Relaxed structures: P-4m2 AlInP2(100) [zincblende (110)] on I41/amd Mg2NF(001)

3 cells of AlInP2(100) on 4 of Mg2NF(001), with [001] along [110]; the film is strained by +3.3% and −2.0% in the plane and −0.8% along its normal. The learned potential PET-MAD placed the film on the substrate, for up to three pairs of terminations. DFT then relaxed up to 6 Å on each side of the interface, with the rest of the substrate held and the rest of the film rigid, and the same atoms of each slab alone.

The interface (15 Al, 32 F, 15 In, 64 Mg, 32 N and 30 P atoms), relaxed in r2SCAN+rVV10:
188
Lattice="4.1561 4.1561 0 -8.3123 8.3123 0 0 0 51.84" pbc="T T F"
Mg 2.074 2.078 6.817
Mg -2.082 6.234 6.817
Mg 2.074 6.234 6.817
Mg -2.082 10.39 6.817
F -0.002 2.078 6.879
F -4.158 6.234 6.879
F -0.002 6.234 6.879
F -4.158 10.39 6.879
N -2.082 4.156 7.148
N 2.074 4.156 7.148
N -6.238 8.312 7.148
N -2.082 8.312 7.148
Mg -0.003 4.154 7.406
Mg 4.153 4.154 7.406
Mg -4.159 8.31 7.406
Mg -0.003 8.31 7.406
Mg -2.08 4.155 9.245
Mg 2.076 4.155 9.245
Mg -6.236 8.312 9.245
Mg -2.08 8.312 9.245
N -0.002 4.156 9.621
N 4.155 4.156 9.621
N -4.158 8.312 9.621
N -0.002 8.312 9.621
F 2.077 2.076 9.677
F -2.08 6.233 9.677
F 2.077 6.233 9.677
F -2.079 10.389 9.677
Mg -0.002 2.077 10.01
Mg -4.158 6.234 10.01
Mg -0.002 6.234 10.01
Mg -4.158 10.39 10.01
Mg 0 0 11.752
Mg -4.156 4.156 11.752
Mg 0 4.156 11.752
Mg -4.156 8.312 11.752
N 0 2.078 12.12
F -2.078 4.156 12.12
F 2.078 4.156 12.12
N -4.156 6.234 12.12
N 0 6.234 12.12
F -6.234 8.312 12.12
F -2.078 8.312 12.12
N -4.156 10.39 12.12
Mg -2.078 2.078 12.489
Mg 2.078 2.078 12.489
Mg -6.234 6.234 12.489
Mg -2.078 6.234 12.489
Mg 0 2.078 14.248
Mg -4.156 6.234 14.248
Mg 0 6.234 14.248
Mg -4.156 10.39 14.248
F 0 0 14.617
N -2.078 2.078 14.617
N 2.078 2.078 14.617
F -4.156 4.156 14.617
F 0 4.156 14.617
N -6.234 6.234 14.617
N -2.078 6.234 14.617
F -4.156 8.312 14.617
Mg -2.078 4.156 14.986
Mg 2.078 4.156 14.986
Mg -6.234 8.312 14.986
Mg -2.078 8.312 14.986
Mg -2.078 2.078 16.745
Mg 2.078 2.078 16.745
Mg -6.234 6.234 16.745
Mg -2.078 6.234 16.745
F 0 2.078 17.114
N -2.078 4.156 17.114
N 2.078 4.156 17.114
F -4.156 6.234 17.114
F 0 6.234 17.114
N -6.234 8.312 17.114
N -2.078 8.312 17.114
F -4.156 10.39 17.114
Mg 0 0 17.483
Mg -4.156 4.156 17.483
Mg 0 4.156 17.483
Mg -4.156 8.312 17.483
Mg -2.078 4.156 19.242
Mg 2.078 4.156 19.242
Mg -6.234 8.312 19.242
Mg -2.078 8.312 19.242
N 0 0 19.61
F -2.078 2.078 19.61
F 2.078 2.078 19.61
N -4.156 4.156 19.61
N 0 4.156 19.61
F -6.234 6.234 19.61
F -2.078 6.234 19.61
N -4.156 8.312 19.61
Mg 0 2.078 19.979
Mg -4.156 6.234 19.979
Mg 0 6.234 19.979
Mg -4.156 10.39 19.979
Mg 0.009 4.177 21.778
Mg 4.144 4.151 21.797
Mg -4.145 8.287 21.792
Mg -0.016 8.311 21.753
F -2.067 4.169 21.942
N -0.048 2.101 22.048
F 2.075 4.177 22.051
N -4.208 6.202 22.131
N 0.05 6.263 22.145
F -6.239 8.275 22.133
N -4.125 10.365 22.068
Mg -2.074 2.122 22.226
F -2.09 8.294 22.236
Mg 2.071 2.075 22.327
Mg -2.093 10.369 22.358
Mg -2.075 6.169 22.509
F 4.08 4.158 24.049
Mg 0.031 2.071 24.169
Mg -4.227 10.402 24.228
F 0.175 4.203 24.292
Mg -4.153 6.13 24.34
F -4.157 8.294 24.3
N -6.274 10.324 24.345
Mg 0.042 6.301 24.398
N -2.099 6.122 24.523
F -0.183 8.303 24.654
Mg -6.227 8.398 24.673
Mg 2.121 3.944 24.895
N -6.34 6.378 24.971
Mg -2.181 8.128 24.965
N -1.817 2.142 25.151
Mg -1.708 4.311 25.327
Al -2.77 10.665 26.832
Al 2.439 5.67 26.965
P 3.326 3.379 27.067
P 0.062 5.629 27.144
P -2.649 8.409 27.341
Al -0.528 7.747 27.819
In 2.007 2.02 28.791
P -6.222 7.747 28.887
P -0.569 2.191 28.98
P -3.377 4.902 29.212
In -0.857 4.63 29.266
In -3.811 7.393 29.296
P 2.98 3.016 30.984
Al 2.66 5.374 31.005
Al -2.979 10.996 30.978
P 0.309 5.838 31.124
Al -0.219 8.134 31.148
P -2.533 8.631 31.097
In 1.899 1.937 33.042
P -0.624 2.186 33.042
In -0.872 4.707 33.042
P -3.395 4.957 33.042
In -3.643 7.478 33.042
P -6.166 7.727 33.042
P 3.027 3.051 35.026
Al 2.595 5.393 35.026
P 0.257 5.822 35.026
Al -0.176 8.164 35.026
P -2.514 8.593 35.026
Al -2.946 10.935 35.026
In 1.899 1.937 37.009
P -0.624 2.186 37.01
In -0.872 4.707 37.009
P -3.395 4.957 37.01
In -3.643 7.478 37.009
P -6.166 7.727 37.01
P 3.027 3.051 38.993
Al 2.595 5.393 38.994
P 0.257 5.822 38.993
Al -0.176 8.164 38.994
P -2.514 8.593 38.993
Al -2.946 10.935 38.994
In 1.893 1.917 40.943
In -0.878 4.688 40.943
In -3.649 7.458 40.943
P -0.641 2.153 40.99
P -3.412 4.924 40.99
P -6.183 7.694 40.99
P 3.014 3.029 42.973
Al 2.584 5.369 43.02
P 0.243 5.8 42.973
Al -0.187 8.14 43.02
P -2.528 8.57 42.973
Al -2.958 10.911 43.02
In 1.602 1.625 44.482
In -1.169 4.396 44.482
In -3.939 7.167 44.482
P -0.75 2.042 45.081
P -3.521 4.813 45.081
P -6.292 7.584 45.081

The strained slab of P-4m2 AlInP2(100) [zincblende (110)] alone (15 Al, 15 In and 30 P atoms), relaxed in r2SCAN+rVV10:
60
Lattice="4.1561 4.1561 0 -8.3123 8.3123 0 0 0 32" pbc="T T F"
P 2.918 2.95 6.875
P 0.148 5.721 6.875
P -2.623 8.491 6.875
Al 2.282 5.084 7.569
Al -0.489 7.855 7.569
Al -3.26 10.626 7.569
In 1.876 1.908 8.972
In -0.894 4.679 8.972
In -3.665 7.45 8.973
P -0.644 2.159 9.138
P -3.415 4.929 9.138
P -6.186 7.7 9.138
P 2.964 2.997 11.048
P 0.193 5.768 11.048
P -2.578 8.539 11.048
Al 2.545 5.349 11.108
Al -0.226 8.12 11.108
Al -2.997 10.891 11.108
In 1.86 1.897 13.064
P -0.663 2.146 13.064
In -0.911 4.667 13.064
P -3.434 4.917 13.064
In -3.681 7.438 13.064
P -6.205 7.687 13.064
P 2.989 3.011 15.048
Al 2.556 5.353 15.049
P 0.218 5.782 15.048
Al -0.214 8.124 15.049
P -2.553 8.553 15.048
Al -2.985 10.895 15.049
In 1.86 1.897 17.032
P -0.663 2.146 17.032
In -0.911 4.667 17.032
P -3.434 4.917 17.032
In -3.681 7.438 17.032
P -6.205 7.687 17.032
P 2.989 3.011 19.015
Al 2.556 5.353 19.016
P 0.218 5.782 19.015
Al -0.214 8.124 19.016
P -2.553 8.553 19.015
Al -2.985 10.895 19.016
In 1.854 1.877 20.965
P -0.68 2.113 21.013
In -0.917 4.648 20.965
P -3.451 4.884 21.013
In -3.688 7.418 20.965
P -6.222 7.654 21.013
P 2.975 2.989 22.996
Al 2.545 5.329 23.042
P 0.204 5.76 22.996
Al -0.226 8.1 23.042
P -2.567 8.53 22.996
Al -2.997 10.871 23.042
In 1.563 1.585 24.505
In -1.207 4.356 24.505
In -3.978 7.127 24.505
P -0.789 2.002 25.103
P -3.56 4.773 25.103
P -6.33 7.544 25.103

The interface (15 Al, 32 F, 15 In, 64 Mg, 32 N and 30 P atoms), relaxed in r2SCAN+rVV10:
188
Lattice="4.1561 4.1561 0 -8.3123 8.3123 0 0 0 51.84" pbc="T T F"
Mg 2.074 2.078 6.694
Mg -2.082 6.234 6.694
Mg 2.074 6.234 6.694
Mg -2.082 10.39 6.694
F -0.002 2.078 6.756
F -4.158 6.234 6.756
F -0.002 6.234 6.756
F -4.158 10.39 6.756
N -2.082 4.156 7.025
N 2.074 4.156 7.025
N -6.238 8.312 7.025
N -2.082 8.312 7.025
Mg -0.003 4.154 7.283
Mg 4.153 4.154 7.283
Mg -4.159 8.31 7.283
Mg -0.003 8.31 7.283
Mg -2.08 4.155 9.121
Mg 2.076 4.155 9.121
Mg -6.236 8.312 9.121
Mg -2.08 8.312 9.121
N -0.002 4.156 9.498
N 4.155 4.156 9.498
N -4.158 8.312 9.498
N -0.002 8.312 9.498
F 2.077 2.076 9.554
F -2.08 6.233 9.554
F 2.077 6.233 9.554
F -2.079 10.389 9.554
Mg -0.002 2.077 9.886
Mg -4.158 6.234 9.886
Mg -0.002 6.234 9.886
Mg -4.158 10.39 9.886
Mg 0 0 11.629
Mg -4.156 4.156 11.629
Mg 0 4.156 11.629
Mg -4.156 8.312 11.629
N 0 2.078 11.998
F -2.078 4.156 11.998
F 2.078 4.156 11.998
N -4.156 6.234 11.998
N 0 6.234 11.998
F -6.234 8.312 11.998
F -2.078 8.312 11.998
N -4.156 10.39 11.998
Mg -2.078 2.078 12.366
Mg 2.078 2.078 12.366
Mg -6.234 6.234 12.366
Mg -2.078 6.234 12.366
Mg 0 2.078 14.125
Mg -4.156 6.234 14.125
Mg 0 6.234 14.125
Mg -4.156 10.39 14.125
F 0 0 14.494
N -2.078 2.078 14.494
N 2.078 2.078 14.494
F -4.156 4.156 14.494
F 0 4.156 14.494
N -6.234 6.234 14.494
N -2.078 6.234 14.494
F -4.156 8.312 14.494
Mg -2.078 4.156 14.863
Mg 2.078 4.156 14.863
Mg -6.234 8.312 14.863
Mg -2.078 8.312 14.863
Mg -2.078 2.078 16.622
Mg 2.078 2.078 16.622
Mg -6.234 6.234 16.622
Mg -2.078 6.234 16.622
F 0 2.078 16.991
N -2.078 4.156 16.991
N 2.078 4.156 16.991
F -4.156 6.234 16.991
F 0 6.234 16.991
N -6.234 8.312 16.991
N -2.078 8.312 16.991
F -4.156 10.39 16.991
Mg 0 0 17.36
Mg -4.156 4.156 17.36
Mg 0 4.156 17.36
Mg -4.156 8.312 17.36
Mg -2.078 4.156 19.119
Mg 2.078 4.156 19.119
Mg -6.234 8.312 19.119
Mg -2.078 8.312 19.119
N 0 0 19.487
F -2.078 2.078 19.487
F 2.078 2.078 19.487
N -4.156 4.156 19.487
N 0 4.156 19.487
F -6.234 6.234 19.487
F -2.078 6.234 19.487
N -4.156 8.312 19.487
Mg 0 2.078 19.856
Mg -4.156 6.234 19.856
Mg 0 6.234 19.856
Mg -4.156 10.39 19.856
Mg -0.002 0.019 21.639
Mg 0.011 4.151 21.614
Mg 0.013 8.296 21.647
Mg -4.17 8.317 21.651
N -4.132 6.221 21.938
N -4.188 10.409 21.932
N 0.038 2.102 22.029
F -2.084 4.145 22.006
F 2.091 4.165 21.974
N -0.031 6.207 21.997
F -6.236 8.336 21.952
F -2.076 8.282 22.09
Mg -6.24 6.269 22.213
Mg 2.081 2.099 22.329
Mg -2.086 6.195 22.291
Mg -2.061 2.068 22.374
Mg -4.111 10.391 24.05
Mg -4.213 6.242 24.085
F -4.184 8.309 24.054
F -4.153 4.16 24.199
Mg 0.009 6.203 24.18
N -2.1 10.354 24.247
Mg 0.004 2.102 24.311
F -8.238 8.327 24.297
N 2.06 6.216 24.411
Mg -2.074 8.38 24.398
N -2.125 6.321 24.618
F -0.016 4.169 24.702
N -6.108 10.418 24.695
Mg -6.219 8.147 24.805
Mg -2.157 4.07 24.889
Mg 2.19 4.249 24.894
In -2.748 6.782 26.934
In -5.755 9.967 27.035
P -5.185 7.491 27.097
P 0.051 1.569 27.159
P -2.697 4.347 27.308
In -0.321 3.924 27.743
Al -6.204 6.414 28.927
P -1.734 8.166 28.91
P -4.43 10.942 28.985
Al -0.722 0.761 29.192
P 1.083 5.359 29.185
Al 0.537 7.678 29.243
In -2.851 7.089 30.976
P -5.382 7.241 31.039
In -5.541 9.775 30.994
P 0.234 1.719 31.127
In -0.106 4.211 31.148
P -2.608 4.541 31.126
Al -0.767 0.777 33.051
Al -3.538 3.548 33.051
P 1.051 5.362 33.05
Al -6.309 6.319 33.051
P -1.72 8.133 33.05
P -4.491 10.904 33.05
P 0.17 1.726 35.034
In -0.078 4.248 35.034
P -2.601 4.497 35.034
In -2.849 7.019 35.034
P -5.372 7.268 35.034
In -5.619 9.789 35.034
Al -0.767 0.777 37.018
Al -3.538 3.548 37.018
P 1.051 5.362 37.018
Al -6.309 6.319 37.018
P -1.72 8.133 37.018
P -4.491 10.904 37.018
P 0.17 1.726 39.002
In -0.078 4.248 39.001
P -2.601 4.497 39.002
In -2.849 7.019 39.001
P -5.372 7.268 39.002
In -5.619 9.789 39.001
Al 3.376 4.925 40.957
P 1.029 5.349 41.012
Al 0.605 7.696 40.957
P -1.742 8.12 41.012
Al -2.166 10.467 40.957
P -4.513 10.89 41.012
P 0.19 1.735 42.919
P -2.581 4.506 42.919
P -5.352 7.277 42.919
In -0.062 4.253 43.081
In -2.833 7.023 43.081
In -5.604 9.794 43.081
Al 3.119 4.667 44.494
Al 0.348 7.438 44.494
Al -2.423 10.209 44.494
P 0.983 5.301 45.17
P -1.788 8.071 45.17
P -4.559 10.842 45.17

The strained slab of P-4m2 AlInP2(100) [zincblende (110)] alone (15 Al, 15 In and 30 P atoms), relaxed in r2SCAN+rVV10:
60
Lattice="4.1561 4.1561 0 -8.3123 8.3123 0 0 0 32" pbc="T T F"
P 0.057 1.605 6.894
P -2.714 4.375 6.894
P -5.485 7.145 6.894
In -0.354 3.964 7.479
In -3.124 6.734 7.479
In -5.895 9.505 7.479
Al -0.759 0.787 8.956
Al -3.53 3.558 8.956
P 1.051 5.368 9
Al -6.301 6.328 8.956
P -1.72 8.138 9
P -4.49 10.909 9
P 0.165 1.713 10.992
In -0.074 4.244 11.019
P -2.606 4.484 10.992
In -2.845 7.015 11.019
P -5.377 7.255 10.992
In -5.616 9.786 11.019
Al -0.76 0.789 12.985
Al -3.531 3.56 12.985
P 1.057 5.374 12.984
Al -6.302 6.331 12.985
P -1.714 8.145 12.984
P -4.484 10.916 12.984
P 0.176 1.738 14.968
In -0.071 4.26 14.968
P -2.595 4.509 14.968
In -2.842 7.03 14.968
P -5.365 7.279 14.968
In -5.613 9.801 14.968
Al -0.76 0.789 16.952
Al -3.531 3.56 16.952
P 1.057 5.374 16.951
Al -6.302 6.331 16.952
P -1.714 8.145 16.951
P -4.484 10.916 16.951
P 0.176 1.738 18.935
In -0.071 4.26 18.935
P -2.595 4.509 18.935
In -2.842 7.03 18.935
P -5.365 7.279 18.935
In -5.613 9.801 18.935
Al -0.774 0.781 20.891
Al -3.545 3.552 20.891
P 1.035 5.361 20.946
Al -6.316 6.322 20.891
P -1.736 8.131 20.946
P -4.506 10.902 20.946
P 0.196 1.747 22.853
P -2.575 4.518 22.853
P -5.345 7.289 22.853
In -0.056 4.264 23.015
In -2.827 7.035 23.015
In -5.598 9.806 23.015
Al 3.125 4.679 24.428
Al 0.355 7.449 24.428
Al -2.416 10.22 24.428
P 0.989 5.312 25.104
P -1.782 8.083 25.104
P -4.552 10.854 25.104
